Relaxed point defects in Na2SrMnV2O8 (P21/c)

Each is one defect in a periodic cell, named by the atoms that it adds and removes. Nearby atoms may have rearranged, and its site needn't be the most stable one. Unless it was free, the lattice is the bulk crystal's, which may come from another functional.

One interstitial Ga atom (GaMn8Na16O64Sr8V16, net moment 41 μB), relaxed in r2SCAN+U with the lattice free:
113
Lattice="-0.0129 -5.4811 -9.6597 0.1004 22.1247 19.2015 13.6239 -10.9707 -9.6135" pbc="T T T"
O 11.992 -12.579 -15.299
O 10.192 -11.406 -13.187
Na 12.38 -11.173 -12.656
O 10.483 -8.41 -11.828
V 5.027 -8.423 -11.441
Na 8.19 -8.221 -11.174
V 11.955 -8.02 -11.111
O 5.861 -7.208 -10.554
O 11.895 -6.554 -10.23
O 12.442 -9.313 -10.062
Sr 3.389 -6.004 -9.973
O 8.169 -6.425 -8.407
O 10.278 -8.238 -8.301
O 5.204 -5.533 -8.275
Na 12.482 -7.946 -7.915
O 12.675 -5.29 -7.65
O 0.978 -2.982 -6.642
V 4.882 -5.262 -6.55
O 10.204 -5.048 -6.528
O 8.342 -2.553 -6.325
V 11.801 -5.47 -6.177
Na 7.939 -5.447 -6.202
O 5.52 -3.68 -6.132
O 11.966 -1.572 -5.602
Sr 3.428 -2.134 -5.197
O 12.386 -4.334 -4.998
Mn 6.789 -2.683 -4.875
Mn 13.649 -2.649 -4.856
Mn 0.05 -2.704 -4.783
Sr 10.136 -3.031 -4.652
O 1.148 -0.757 -4.636
O 7.958 -4.383 -3.978
O 8.146 -1.53 -3.678
O 5.208 -2.655 -3.467
Na 5.653 0.049 -3.402
O 10.41 0.093 -3.44
V 1.828 0.248 -3.429
Na 12.78 0.123 -3.199
O 3.39 -0.286 -3.109
V 8.771 -0.024 -3.119
O 13.246 -2.333 -2.631
O 0.931 0.024 -1.97
V 4.736 2.629 -1.873
O 10.168 2.555 -1.795
Na 7.874 2.666 -1.593
O 3.035 2.96 -1.57
V 11.775 2.944 -1.496
O 8.38 0.103 -1.431
O 5.244 1.151 -1.168
Na 1.023 2.083 -1.107
O 5.647 3.836 -1.095
O 11.955 4.54 -0.855
O 12.479 1.765 -0.456
Mn 13.626 5.506 -0.059
Mn 6.774 0.085 0.007
Mn 0.044 5.518 -0.048
Sr 10.205 0.494 0.352
Sr 10.317 5.964 0.419
O 0.971 3.713 0.606
O 7.771 1.911 0.747
O 1.696 0.997 0.782
O 8.158 4.656 1.16
O 5.256 5.548 1.238
O 10.289 2.903 1.302
Na 5.561 2.87 1.36
V 1.833 2.579 1.549
Na 12.507 2.893 1.725
V 8.653 3.085 1.651
O 12.612 5.461 1.841
O 3.386 3.145 1.863
O 1.056 8.248 2.849
Na 1.261 5.637 2.864
V 5.044 5.827 2.934
O 10.208 5.931 3.073
O 5.796 7.307 3.335
V 11.804 5.495 3.378
Na 7.999 5.635 3.411
O 3.436 5.941 3.442
O 8.557 8.644 3.423
O 5.805 4.623 3.903
O 5.763 10.051 3.898
Sr 3.563 8.559 4.249
O 12.525 6.689 4.364
Mn 6.883 8.418 4.739
O 1.183 10.089 5.125
Sr 10.35 8.102 5.15
Ga 2.472 11.504 5.308
O 7.981 6.714 5.657
O 1.795 7.435 5.767
O 5.198 8.01 6.133
O 7.808 9.577 6.221
Na 5.707 10.827 6.197
O 3.473 10.475 6.44
V 8.722 10.995 6.535
O 12.622 8.407 6.651
V 1.732 9.484 6.871
Na 1.286 13.382 7.785
O 1.182 10.914 7.891
O 8.612 11.387 8.222
O 5.759 12.152 8.15
O 3.524 13.691 8.292
Sr 3.538 10.973 9.009
Mn 6.937 11.243 9.589
O 1.197 14.808 9.917
O 1.775 12.093 10.405
O 7.837 12.972 10.557
V 1.916 13.691 11.011
Na 5.787 14.19 11.088
O 3.5 14.204 11.313
V 8.789 14.156 11.362
Na 1.15 16.568 12.448
O 3.263 16.834 13.268
O 1.862 18.626 15.254
